Relaxed structures: Pnnm NiSb2(101) on Pm-3m Na3OCl(100)

1 cell of NiSb2(101) on 2 of Na3OCl(100), with [10-1] along [011]; the film is strained by −0.4% and −2.8% in the plane and +1.3% along its normal. The learned potential PET-MAD placed the film on the substrate, for up to three pairs of terminations. DFT then relaxed up to 6 Å on each side of the interface, with the rest of the substrate held and the rest of the film rigid, and the same atoms of each slab alone.

The interface (10 Cl, 30 Na, 8 Ni, 10 O and 16 Sb atoms), relaxed in r2SCAN+rVV10:
74
Lattice="4.4327 4.4327 0 -4.4327 4.4327 0 0 0 46.08" pbc="T T F"
Na -2.216 2.217 6.728
Na 2.217 2.217 6.728
Cl -0.008 4.435 6.834
Cl 4.425 4.435 6.834
O -2.217 2.218 8.905
Na -0.001 2.222 8.92
O 2.216 2.218 8.905
Na -2.228 4.434 8.926
Na 2.204 4.435 8.926
Na -0.001 6.655 8.92
Cl -0.004 0.008 11.13
Na 2.211 2.21 11.125
Cl -0.004 4.44 11.13
Na 2.211 6.643 11.125
O -2.216 2.216 13.338
Na 0 2.216 13.338
O 2.216 2.216 13.338
Na -2.216 4.433 13.338
Na 2.216 4.433 13.338
Na 0 6.649 13.338
Cl 0 0 15.555
Na -2.216 2.216 15.555
Na 2.216 2.216 15.555
Cl 0 4.433 15.555
O -2.216 2.216 17.771
Na 0 2.216 17.771
O 2.216 2.216 17.771
Na -2.216 4.433 17.771
Na 2.216 4.433 17.771
Na 0 6.649 17.771
Cl 0 0 19.987
Na -2.216 2.216 19.987
Na 2.216 2.216 19.987
Cl 0 4.433 19.987
O -2.216 2.216 22.204
Na 0 2.216 22.204
O 2.216 2.216 22.204
Na -2.216 4.433 22.204
Na 2.216 4.433 22.204
Na 0 6.649 22.204
Cl -4.333 4.449 24.279
Cl 0.015 4.531 24.279
Na -2.137 6.386 24.434
Na 1.953 6.726 24.435
Na -0.062 2.725 26.289
Na 2.731 4.368 26.291
O 2.087 2.225 26.67
O 2.227 6.517 26.67
Na -2.765 4.362 27.107
Na -0.069 6.096 27.108
Sb -1.455 1.802 28.734
Sb 1.802 2.977 28.733
Ni -0.422 3.921 29.362
Ni 3.921 4.01 29.362
Sb -2.656 4.888 30.055
Sb 0.456 6.208 30.055
Sb 0.17 3.303 31.763
Sb 3.303 4.601 31.764
Ni -3.295 5.536 32.486
Ni 1.104 5.569 32.487
Sb -2.307 3.342 33.195
Sb -1.09 6.557 33.196
Sb 0.464 1.719 34.873
Sb 1.719 4.897 34.876
Ni -1.731 2.68 35.596
Ni 2.68 2.701 35.598
Sb -0.789 4.923 36.241
Sb 0.491 8.078 36.237
Sb -1.257 1.963 38.094
Sb 1.967 3.171 38.097
Ni -0.264 4.234 38.527
Ni -0.191 8.596 38.526
Sb -2.46 5.046 39.388
Sb 0.621 6.4 39.389

The strained slab of Pnnm NiSb2(101) alone (8 Ni and 16 Sb atoms), relaxed in r2SCAN+rVV10:
24
Lattice="4.4327 4.4327 0 -4.4327 4.4327 0 0 0 24" pbc="T T F"
Sb -1.22 1.918 6.747
Sb 1.918 3.213 6.746
Ni -0.304 4.056 7.523
Ni 4.056 4.129 7.524
Sb -2.545 5.082 7.941
Sb 0.649 6.321 7.942
Sb 0.199 3.318 9.785
Sb 3.318 4.631 9.787
Ni -3.289 5.542 10.446
Ni 1.109 5.576 10.448
Sb -2.321 3.348 11.146
Sb -1.084 6.543 11.148
Sb 0.45 1.706 12.84
Sb 1.705 4.884 12.844
Ni -1.745 2.667 13.564
Ni 2.666 2.688 13.566
Sb -0.802 4.91 14.208
Sb 0.478 8.065 14.205
Sb -1.27 1.95 16.062
Sb 1.954 3.158 16.065
Ni -0.278 4.221 16.494
Ni -0.205 8.582 16.493
Sb -2.474 5.033 17.355
Sb 0.607 6.387 17.356

The interface (10 Cl, 30 Na, 8 Ni, 10 O and 16 Sb atoms), relaxed in r2SCAN+rVV10:
74
Lattice="4.4327 4.4327 0 -4.4327 4.4327 0 0 0 48" pbc="T T F"
Na 0.001 2.216 7.328
Na -2.214 4.433 7.325
Na 2.219 4.433 7.325
Na 0 6.649 7.328
O 2.213 2.216 7.364
O 2.213 6.649 7.364
Cl -0.008 4.439 9.526
Cl 4.425 4.439 9.526
Na 2.211 2.211 9.575
Na 2.211 6.644 9.575
O -2.216 2.216 11.794
Na 0 2.216 11.794
O 2.216 2.216 11.794
Na -2.216 4.433 11.794
Na 2.216 4.433 11.794
Na 0 6.649 11.794
Cl 0 0 14.011
Na -2.216 2.216 14.011
Na 2.216 2.216 14.011
Cl 0 4.433 14.011
O -2.216 2.216 16.227
Na 0 2.216 16.227
O 2.216 2.216 16.227
Na -2.216 4.433 16.227
Na 2.216 4.433 16.227
Na 0 6.649 16.227
Cl 0 0 18.443
Na -2.216 2.216 18.443
Na 2.216 2.216 18.443
Cl 0 4.433 18.443
O -2.216 2.216 20.66
Na 0 2.216 20.66
O 2.216 2.216 20.66
Na -2.216 4.433 20.66
Na 2.216 4.433 20.66
Na 0 6.649 20.66
Cl 0.02 4.428 22.829
Cl 4.418 4.445 22.829
Na -2.27 2.278 22.884
Na -2.151 6.595 22.884
Na 0.005 2.208 25.004
Na 2.208 4.438 25.008
O -2.218 2.222 25.105
O -2.21 6.646 25.105
Na -2.245 4.437 25.224
Na 0.005 6.62 25.227
Cl 0.016 4.314 27.082
Cl 4.314 4.448 27.082
Na -1.946 2.166 27.319
Na 2.163 2.482 27.319
Sb -2.491 5.073 30.097
Sb 0.643 6.373 30.096
Ni -1.646 2.851 30.838
Ni -1.579 7.218 30.837
Sb 0.614 3.801 31.253
Sb 3.804 5.044 31.254
Sb -2.399 3.336 33.11
Sb -1.094 6.464 33.109
Ni -0.139 4.256 33.761
Ni 4.259 4.29 33.763
Sb 0.824 2.061 34.466
Sb 2.064 5.253 34.468
Sb -0.833 4.852 36.156
Sb 0.421 8.03 36.159
Ni -3.028 5.813 36.879
Ni 1.382 5.834 36.881
Sb -0.806 2.345 37.52
Sb 2.347 3.624 37.524
Sb -2.554 5.096 39.377
Sb 0.67 6.304 39.38
Ni -1.489 2.863 39.809
Ni 2.871 2.934 39.81
Sb 0.675 3.746 40.671
Sb 3.756 5.101 40.672
